Relaxed structures from a DFT study of these cases:
- tetrakis(dimethylamido)hafnium adsorbed on a full inhibitor layer of ethanol (bound by EtOH → C2H5O* + ½ H2; 6.7 per nm²) on bare W(110)
- the reaction Hf(NMe2)4 → C8H23HfN4* + H* (by C-H scission; Hf(NMe2)4 = tetrakis(dimethylamido)hafnium) at a full inhibitor layer of ethanol (bound by EtOH → C2H5O* + ½ H2; 6.7 per nm²) on bare W(110)
- the reaction [C2H5O]* + Hf(NMe2)4 → NMe2* + [C2H5O]Hf(NMe2)3 (Hf(NMe2)4 = tetrakis(dimethylamido)hafnium) at a full inhibitor layer of ethanol (bound by EtOH → C2H5O* + ½ H2; 6.7 per nm²) on bare W(110)
- the reaction Hf(NMe2)4 → Hf(NMe2)3* + NMe2* (Hf(NMe2)4 = tetrakis(dimethylamido)hafnium) at a full inhibitor layer of ethanol (bound by EtOH → C2H5O* + ½ H2; 6.7 per nm²) on bare W(110)
- tetrakis(dimethylamido)hafnium adsorbed on a full inhibitor layer of ethanol (bound by EtOH → C2H5O* + ½ H2; 6.7 per nm²), less one molecule per cell, on bare W(110)
- the reaction Hf(NMe2)4 → C8H23HfN4* + H* (by C-H scission; Hf(NMe2)4 = tetrakis(dimethylamido)hafnium) at a full inhibitor layer of ethanol (bound by EtOH → C2H5O* + ½ H2; 6.7 per nm²), less one molecule per cell, on bare W(110)
- the reaction Hf(NMe2)4 → Hf(NMe2)3* + NMe2* (Hf(NMe2)4 = tetrakis(dimethylamido)hafnium) at a full inhibitor layer of ethanol (bound by EtOH → C2H5O* + ½ H2; 6.7 per nm²), less one molecule per cell, on bare W(110)
- the reaction [C2H5O]* + Hf(NMe2)4 → NMe2* + [C2H5O]Hf(NMe2)3 (Hf(NMe2)4 = tetrakis(dimethylamido)hafnium) at a full inhibitor layer of ethanol (bound by EtOH → C2H5O* + ½ H2; 6.7 per nm²), less one molecule per cell, on bare W(110)

They can include metastable forms and reference structures, such as a clean host or a free molecule. Learned potentials proposed many of the starting structures, and made any amorphous part.

A slab (C18H45O9W84), relaxed in r2SCAN+rVV10 with the first 42 atoms held:
156
Lattice="12.9382 0 0 -5.9863 11.47 0 0 0 25" pbc="T T F"
W 3.862 0.273 6
W 11.586 0.819 6
W 6.373 1.365 6
W 1.159 1.912 6
W 8.883 2.458 6
W 3.669 3.004 6
W -1.545 3.55 6
W 6.179 4.096 6
W 0.965 4.643 6
W 8.69 5.189 6
W 3.476 5.735 6
W -1.738 6.281 6
W 5.986 6.827 6
W 0.772 7.374 6
W 8.497 7.92 6
W 3.283 8.466 6
W -1.931 9.012 6
W 5.793 9.558 6
W 0.579 10.104 6
W -4.635 10.651 6
W 3.09 11.197 6
W 0 0 8.235
W 7.724 0.546 8.235
W 2.51 1.092 8.235
W 10.235 1.639 8.235
W 5.021 2.185 8.235
W -0.193 2.731 8.235
W 7.531 3.277 8.235
W 2.317 3.823 8.235
W 10.042 4.37 8.235
W 4.828 4.916 8.235
W -0.386 5.462 8.235
W 7.338 6.008 8.235
W 2.124 6.554 8.235
W -3.09 7.101 8.235
W 4.635 7.647 8.235
W -0.579 8.193 8.235
W 7.145 8.739 8.235
W 1.931 9.285 8.235
W -3.283 9.832 8.235
W 4.441 10.378 8.235
W -0.772 10.924 8.235
W 3.869 0.28 10.493
W 11.577 0.803 10.478
W 6.358 1.373 10.466
W 1.168 1.916 10.458
W 8.891 2.474 10.456
W 3.668 3.024 10.508
W -1.534 3.551 10.465
W 6.176 4.095 10.483
W 0.968 4.654 10.467
W 8.703 5.191 10.471
W 3.495 5.77 10.474
W -1.723 6.3 10.475
W 6 6.844 10.476
W 0.779 7.377 10.472
W 8.505 7.912 10.464
W 3.291 8.488 10.478
W -1.924 9.019 10.487
W 5.769 9.524 10.525
W 0.569 10.08 10.472
W -4.648 10.644 10.457
W 3.091 11.188 10.472
W 7.723 0.567 12.518
W 0.066 0.046 12.609
W 2.434 1.019 12.599
W -0.251 2.685 12.612
W 7.476 3.212 12.639
W 10.04 4.407 12.621
W 4.859 4.957 12.595
W 2.148 6.54 12.555
W -3.074 7.107 12.621
W 7.157 8.678 12.629
W -3.216 9.857 12.644
W 10.29 1.661 12.681
W 2.382 3.876 12.662
W -0.358 5.461 12.679
W 7.392 6.063 12.661
W -0.542 8.146 12.745
W 1.904 9.355 12.679
W -0.789 11.005 12.664
W 5.101 2.202 12.814
W 4.334 10.405 12.773
W 4.579 7.633 12.92
O 3.079 2.385 14.047
O 6.228 10.101 13.994
O 8.346 4.499 14.066
O -2.33 8.366 14.132
O 0.177 3.984 14.22
O 10.29 0.431 14.382
O 5.137 0.723 14.41
O 0.689 8.858 14.38
O 4.531 7.642 14.842
H 1.617 7.126 15.05
H 8.576 1.224 15.175
H 0.847 11.387 15.23
H -1.534 3.861 15.345
C 6.302 10.032 15.442
C 9.376 0.537 15.473
C 6.049 0.631 15.503
C 2.807 2.205 15.451
C -0.45 3.762 15.489
C 8.635 4.366 15.467
H 5.032 5.756 15.469
C 1.087 8.012 15.453
C -2.316 8.087 15.541
H 1.726 2.294 15.575
H 9.07 3.373 15.607
H 8.542 7.57 15.648
H -4.805 11.149 15.569
H -0.284 0.647 15.736
H 3.102 1.184 15.696
H 6.517 1.611 15.656
H 9.4 5.117 15.703
H -1.925 7.068 15.651
H 6.725 9.058 15.684
H 2.94 11.029 15.651
H -0.257 2.725 15.783
C 4.519 6.658 15.838
H 5.277 10.048 15.812
H 0.186 7.636 15.942
H 6.621 3.87 16.005
H 3.281 4.232 15.957
H 3.474 6.368 16.023
H -1.607 8.787 15.994
H 2.905 9.011 15.984
C -5.811 11.162 15.995
H 4.63 3.111 16.14
H -4.03 9.246 16.099
H 7.027 5.578 16.188
C -3.679 8.217 16.165
C 3.552 3.224 16.272
C 7.405 4.565 16.308
H -0.197 5.745 16.26
C 1.955 8.741 16.448
H 10.579 1.984 16.536
C 0.058 4.723 16.534
H 1.143 4.658 16.639
H -1.155 10.694 16.587
C 10.044 1.052 16.732
C 5.358 0.163 16.767
H 1.452 9.638 16.815
H 6.203 7.39 16.989
H 10.751 0.333 17.147
H 4.644 0.896 17.143
C 5.147 7.152 17.127
H -5.743 11.078 17.084
H -3.632 7.93 17.219
H 3.309 3.103 17.331
H 2.16 8.09 17.302
H 7.643 4.401 17.363
H 9.279 1.249 17.489
H -0.4 4.496 17.5
H 4.64 8.05 17.485
H 0.118 11.464 17.548
H 5.072 6.38 17.897

A slab (C26H69HfN4O9W84), relaxed in r2SCAN+rVV10 with the first 42 atoms held:
193
Lattice="12.9382 0 0 -5.9863 11.47 0 0 0 30" pbc="T T F"
W 3.862 0.273 6
W 11.586 0.819 6
W 6.373 1.365 6
W 1.159 1.912 6
W 8.883 2.458 6
W 3.669 3.004 6
W -1.545 3.55 6
W 6.179 4.096 6
W 0.965 4.643 6
W 8.69 5.189 6
W 3.476 5.735 6
W -1.738 6.281 6
W 5.986 6.827 6
W 0.772 7.374 6
W 8.497 7.92 6
W 3.283 8.466 6
W -1.931 9.012 6
W 5.793 9.558 6
W 0.579 10.104 6
W -4.635 10.651 6
W 3.09 11.197 6
W 0 0 8.235
W 7.724 0.546 8.235
W 2.51 1.092 8.235
W 10.235 1.639 8.235
W 5.021 2.185 8.235
W -0.193 2.731 8.235
W 7.531 3.277 8.235
W 2.317 3.823 8.235
W 10.042 4.37 8.235
W 4.828 4.916 8.235
W -0.386 5.462 8.235
W 7.338 6.008 8.235
W 2.124 6.554 8.235
W -3.09 7.101 8.235
W 4.635 7.647 8.235
W -0.579 8.193 8.235
W 7.145 8.739 8.235
W 1.931 9.285 8.235
W -3.283 9.832 8.235
W 4.441 10.378 8.235
W -0.772 10.924 8.235
W 8.892 2.472 10.44
W 3.861 0.265 10.474
W 11.581 0.811 10.482
W 6.375 1.381 10.451
W 1.158 1.91 10.469
W 3.67 3.03 10.502
W -1.543 3.546 10.477
W 6.191 4.121 10.486
W 0.961 4.64 10.472
W 8.697 5.206 10.48
W 3.494 5.753 10.489
W -1.733 6.297 10.467
W 5.982 6.823 10.491
W 0.761 7.365 10.471
W 8.499 7.921 10.491
W 3.281 8.461 10.454
W -1.935 9.009 10.49
W 5.776 9.529 10.515
W 0.569 10.089 10.454
W -4.64 10.645 10.471
W 3.089 11.194 10.463
W 7.719 0.574 12.512
W 10.064 4.395 12.538
W 0.076 0.053 12.639
W 2.446 1.027 12.623
W 5.116 2.174 12.62
W -0.274 2.684 12.641
W 2.14 6.478 12.555
W -0.522 8.136 12.645
W 7.095 8.71 12.646
W 1.895 9.349 12.643
W 4.3 10.375 12.647
W 10.238 1.65 12.702
W 7.569 3.287 12.669
W 2.376 3.805 12.676
W -0.342 5.441 12.706
W 7.38 6.077 12.672
W -3.072 7.132 12.718
W -3.181 9.856 12.664
W -0.787 10.974 12.671
W 4.757 4.91 12.831
W 4.573 7.673 12.847
H 5.879 3.46 13.627
O 2.66 2.394 14.22
O 6.826 10.147 14.223
O 10.34 0.224 14.305
O 5.148 0.875 14.296
O -0.156 4.013 14.335
O 7.606 4.688 14.307
O 0.706 8.759 14.317
O -3.145 8.507 14.385
O 4.401 7.825 14.78
H 7.033 1.364 14.985
H 9.544 4.934 14.969
H 5.071 5.733 15.042
H 2.145 7.456 14.963
H 10.961 3.425 15.104
H 2.52 11.239 15.136
H 1.052 1.634 15.229
C 4.798 4.664 15.185
H -1.482 9.437 15.185
H -4.411 10.712 15.207
H 2.102 5.091 15.327
H 0.47 6.938 15.265
C 1.149 7.796 15.28
C 6.026 1.133 15.386
H 5.706 4.106 15.393
C 8.524 4.78 15.377
C -2.182 8.638 15.447
C 2.002 2.132 15.457
C -0.985 3.74 15.463
H 6.309 7.631 15.506
H -1.609 7.706 15.487
C 7.555 10.272 15.451
C 3.557 11.429 15.457
H 8.317 6.872 15.745
H 5.548 9.201 15.675
H 0.327 10.536 15.731
H 3.154 0.36 15.796
C 5.366 8.136 15.757
H 7.737 9.267 15.834
H 5.675 2.043 15.884
H 1.779 3.089 15.925
H 8.514 3.827 15.917
H -1.557 5.766 15.878
H 3.92 10.497 15.903
H 12.489 0.587 16.007
H 9.184 1.999 15.991
H -0.56 2.875 15.983
C 2.725 5.306 16.219
H 2.982 6.365 16.195
C 2.871 1.267 16.332
N 3.902 4.482 16.259
C 8.191 5.933 16.29
C 0.09 11.424 16.315
C 9.605 1.099 16.443
C -1.098 4.921 16.396
C 6.824 11.122 16.466
H 3.804 1.781 16.576
H 7.158 5.872 16.64
H 10.63 1.312 16.745
C 1.232 8.378 16.676
H 1.931 9.215 16.712
H -0.122 5.233 16.773
C -2.782 8.92 16.812
H -0.859 11.271 16.832
H -3.212 9.919 16.878
H 5.941 10.627 16.872
H 0.256 8.725 17.018
H 6.858 0.086 17.065
H 2.089 5.133 17.108
H -3.543 8.192 17.087
H 8.858 5.931 17.156
C 4.934 7.818 17.167
H 9.031 0.852 17.34
H 2.362 1.009 17.261
H -1.726 4.656 17.252
H -5.449 11.349 17.301
H 4.811 6.75 17.351
H 1.581 7.611 17.371
H 3.996 8.323 17.409
H 7.322 2.342 17.577
H 6.682 3.984 17.554
H -1.98 8.859 17.553
H 0.714 3.113 17.657
H 5.699 8.189 17.857
C 6.813 3.098 18.188
Hf 3.966 3.821 18.234
N 5.536 2.628 18.682
C 0.872 2.922 18.718
H 0.531 1.895 18.923
H 7.497 3.38 19.005
H 6.206 0.671 19.111
N 2.253 3.11 19.08
H 0.207 3.596 19.282
N 4.291 5.44 19.444
H 2.259 5.986 19.385
H 3.379 7.354 19.52
C 5.667 1.504 19.58
H 6.346 5.183 19.797
C 3.203 6.312 19.831
H 5.807 6.868 19.825
H 4.683 1.135 19.877
C 5.522 5.837 20.086
H 6.22 1.777 20.492
C 2.449 2.874 20.502
H 2.225 1.833 20.777
H 3.484 3.08 20.797
H 3.062 6.321 20.924
H 1.805 3.526 21.112
H 5.436 5.799 21.184
